Relaxed structures from a DFT study of CHCC adsorbed on Al/Co-terminated CoAl(110)

They can include metastable forms and reference structures, such as a clean host or a free molecule. Learned potentials proposed many of the starting structures, and made any amorphous part.

A slab (Al32C3Co32H), relaxed in rev-vdW-DF2 with the first 32 atoms held:
68
Lattice="9.8332 0 0 -3.2777 9.2708 0 0 0 22.5" pbc="T T F"
Al 0 0 6
Co 2.458 0 6
Al 4.917 0 6
Co 7.375 0 6
Co -0.819 2.318 6
Al 1.639 2.318 6
Co 4.097 2.318 6
Al 6.555 2.318 6
Al -1.639 4.635 6
Co 0.819 4.635 6
Al 3.278 4.635 6
Co 5.736 4.635 6
Co -2.458 6.953 6
Al 0 6.953 6
Co 2.458 6.953 6
Al 4.917 6.953 6
Co 0.819 1.159 8.007
Al 3.278 1.159 8.007
Co 5.736 1.159 8.007
Al 8.194 1.159 8.007
Al 0 3.477 8.007
Co 2.458 3.477 8.007
Al 4.917 3.477 8.007
Co 7.375 3.477 8.007
Co -0.819 5.794 8.007
Al 1.639 5.794 8.007
Co 4.097 5.794 8.007
Al 6.555 5.794 8.007
Al -1.639 8.112 8.007
Co 0.819 8.112 8.007
Al 3.278 8.112 8.007
Co 5.736 8.112 8.007
Co 2.439 0.012 10.02
Co -0.808 2.312 10.002
Al 1.652 2.329 10.009
Co 4.096 2.323 9.998
Al 6.543 2.335 10.027
Al -1.632 4.628 10.024
Co 0.823 4.636 9.999
Al 3.289 4.642 10.007
Co 5.765 4.63 10.032
Al 4.922 6.948 10.045
Al 0.006 6.953 10.021
Co 2.468 6.951 10.002
Co 7.363 6.956 10.029
Co 4.092 9.249 9.977
Al 1.623 9.261 9.985
Al 6.555 9.262 9.993
Co 5.637 1.094 11.907
Al 7.994 1.124 11.939
Co 2.491 3.508 11.93
Co -0.812 5.783 11.941
Co 0.847 8.135 11.941
Co 0.814 1.128 11.978
Co 4.1 5.766 11.954
Al 3.248 1.169 12.148
Al 0.068 3.484 12.117
Al 4.942 3.456 12.126
Co 7.463 3.5 12.071
Al 1.64 5.815 12.148
Co 5.833 8.193 12.065
Al 6.554 5.812 12.151
Al -1.552 8.073 12.15
Al 3.295 8.081 12.151
C 9.514 0.22 13.291
C -0.456 1.557 13.491
C 8.363 2.563 13.533
H 7.826 2.699 14.483

A slab (Al32C3Co32H), relaxed in rev-vdW-DF2 with the first 32 atoms held:
68
Lattice="9.8332 0 0 -3.2777 9.2708 0 0 0 22.5" pbc="T T F"
Al 0 0 6
Co 2.458 0 6
Al 4.917 0 6
Co 7.375 0 6
Co -0.819 2.318 6
Al 1.639 2.318 6
Co 4.097 2.318 6
Al 6.555 2.318 6
Al -1.639 4.635 6
Co 0.819 4.635 6
Al 3.278 4.635 6
Co 5.736 4.635 6
Co -2.458 6.953 6
Al 0 6.953 6
Co 2.458 6.953 6
Al 4.917 6.953 6
Co 0.819 1.159 8.007
Al 3.278 1.159 8.007
Co 5.736 1.159 8.007
Al 8.194 1.159 8.007
Al 0 3.477 8.007
Co 2.458 3.477 8.007
Al 4.917 3.477 8.007
Co 7.375 3.477 8.007
Co -0.819 5.794 8.007
Al 1.639 5.794 8.007
Co 4.097 5.794 8.007
Al 6.555 5.794 8.007
Al -1.639 8.112 8.007
Co 0.819 8.112 8.007
Al 3.278 8.112 8.007
Co 5.736 8.112 8.007
Co 2.479 0.01 10.025
Al 1.633 2.326 10.003
Al 6.555 2.31 10.008
Co 9.002 2.332 10.011
Al -1.637 4.631 10.031
Co 0.81 4.645 10
Al 3.269 4.636 9.99
Co 5.747 4.614 10.011
Co -2.443 6.94 9.995
Al 4.932 6.943 9.999
Al 0.01 6.965 10.046
Co 2.454 6.955 9.999
Al -3.267 9.262 9.995
Al 1.637 9.268 10.002
Co 4.102 9.264 9.998
Co 4.102 2.306 10.052
Co 0.829 1.133 11.906
Co 2.456 3.492 11.912
Co 4.113 5.771 11.903
Co 5.798 8.076 11.927
Co 5.923 0.966 11.98
Co 7.37 3.358 12.048
Co -0.808 5.777 11.959
Co 0.916 8.167 12.002
Al 8.314 1.089 12.133
Al 0.023 3.45 12.14
Al 4.854 3.538 12.115
Al 1.655 5.797 12.134
Al 6.562 5.768 12.115
Al 3.395 8.005 12.107
Al -1.613 8.098 12.109
Al 3.183 1.211 12.219
C 6.293 2.559 13.323
C 4.592 0.588 13.578
C 5.427 1.673 13.76
H 1.331 9.041 14.314

A slab (Al32C3Co32H), relaxed in rev-vdW-DF2 with the first 32 atoms held:
68
Lattice="9.8332 0 0 -3.2777 9.2708 0 0 0 22.5" pbc="T T F"
Al 0 0 6
Co 2.458 0 6
Al 4.917 0 6
Co 7.375 0 6
Co -0.819 2.318 6
Al 1.639 2.318 6
Co 4.097 2.318 6
Al 6.555 2.318 6
Al -1.639 4.635 6
Co 0.819 4.635 6
Al 3.278 4.635 6
Co 5.736 4.635 6
Co -2.458 6.953 6
Al 0 6.953 6
Co 2.458 6.953 6
Al 4.917 6.953 6
Co 0.819 1.159 8.007
Al 3.278 1.159 8.007
Co 5.736 1.159 8.007
Al 8.194 1.159 8.007
Al 0 3.477 8.007
Co 2.458 3.477 8.007
Al 4.917 3.477 8.007
Co 7.375 3.477 8.007
Co -0.819 5.794 8.007
Al 1.639 5.794 8.007
Co 4.097 5.794 8.007
Al 6.555 5.794 8.007
Al -1.639 8.112 8.007
Co 0.819 8.112 8.007
Al 3.278 8.112 8.007
Co 5.736 8.112 8.007
Al -0.001 0.02 10.008
Co 2.45 0.013 9.998
Al 1.629 2.327 10.046
Co 4.075 2.291 9.952
Al 6.57 2.302 10.024
Co 8.99 2.354 10.045
Al -1.639 4.648 10.029
Co 0.826 4.632 10.02
Al 3.275 4.629 10.02
Co 5.739 4.636 9.995
Co 2.482 6.937 10.017
Co -2.457 6.967 9.988
Al 0.002 6.966 10.012
Al 4.919 6.956 10.035
Al 1.636 9.249 9.984
Co 4.101 9.265 10.004
Co 5.704 1.038 11.907
Al 4.885 3.25 11.896
Co -0.805 5.823 11.935
Co 0.832 8.15 11.934
Co 5.752 8.174 11.938
Co 0.784 1.172 11.956
Al 8.159 1.183 12.14
Co 2.506 3.588 12.074
Co 7.318 3.551 12.087
Co 4.038 5.74 12.054
Al 1.589 5.869 12.126
Al 6.588 5.921 12.062
Al 3.226 1.163 12.162
Al 0.015 3.498 12.165
Al -1.617 8.143 12.151
Al 3.298 8.075 12.168
C 6.058 4.196 13.285
C 3.414 4.543 13.568
C 4.819 4.596 13.562
H 2.873 4.782 14.494

A slab (Al32C3Co32H), relaxed in rev-vdW-DF2 with the first 32 atoms held:
68
Lattice="9.8332 0 0 -3.2777 9.2708 0 0 0 22.5" pbc="T T F"
Al 0 0 6
Co 2.458 0 6
Al 4.917 0 6
Co 7.375 0 6
Co -0.819 2.318 6
Al 1.639 2.318 6
Co 4.097 2.318 6
Al 6.555 2.318 6
Al -1.639 4.635 6
Co 0.819 4.635 6
Al 3.278 4.635 6
Co 5.736 4.635 6
Co -2.458 6.953 6
Al 0 6.953 6
Co 2.458 6.953 6
Al 4.917 6.953 6
Co 0.819 1.159 8.007
Al 3.278 1.159 8.007
Co 5.736 1.159 8.007
Al 8.194 1.159 8.007
Al 0 3.477 8.007
Co 2.458 3.477 8.007
Al 4.917 3.477 8.007
Co 7.375 3.477 8.007
Co -0.819 5.794 8.007
Al 1.639 5.794 8.007
Co 4.097 5.794 8.007
Al 6.555 5.794 8.007
Al -1.639 8.112 8.007
Co 0.819 8.112 8.007
Al 3.278 8.112 8.007
Co 5.736 8.112 8.007
Co -0.801 2.347 9.952
Al 1.659 2.328 9.985
Co 4.121 2.301 10.018
Al 6.562 2.323 10.019
Co 0.805 4.639 9.999
Al 3.267 4.63 10.012
Co 5.742 4.63 10.02
Al 8.183 4.641 10.046
Al -0.018 6.948 10.009
Co 2.446 6.947 9.989
Al 4.905 6.949 10.03
Co 7.334 6.963 10.045
Al -3.257 9.262 10.024
Co -0.812 9.269 10.005
Al 1.637 9.267 10.036
Co 4.098 9.267 9.996
Co 0.924 1.228 11.908
Al 8.4 1.263 11.896
Co 2.429 3.453 11.935
Co 4.075 5.771 11.935
Co 0.767 8.077 11.939
Co -0.843 5.823 11.956
Co 5.769 1.233 12.053
Co 7.286 3.394 12.073
Al 4.831 3.498 12.126
Al 3.169 8.038 12.063
Al -1.673 8.137 12.139
Co 5.647 8.14 12.086
Al 3.321 1.152 12.168
Al -0.021 3.523 12.162
Al 1.617 5.763 12.152
Al 6.54 5.772 12.166
C 4.618 9.113 13.285
C 7.105 0.878 13.558
C 6.688 2.221 13.568
H 6.284 2.651 14.494
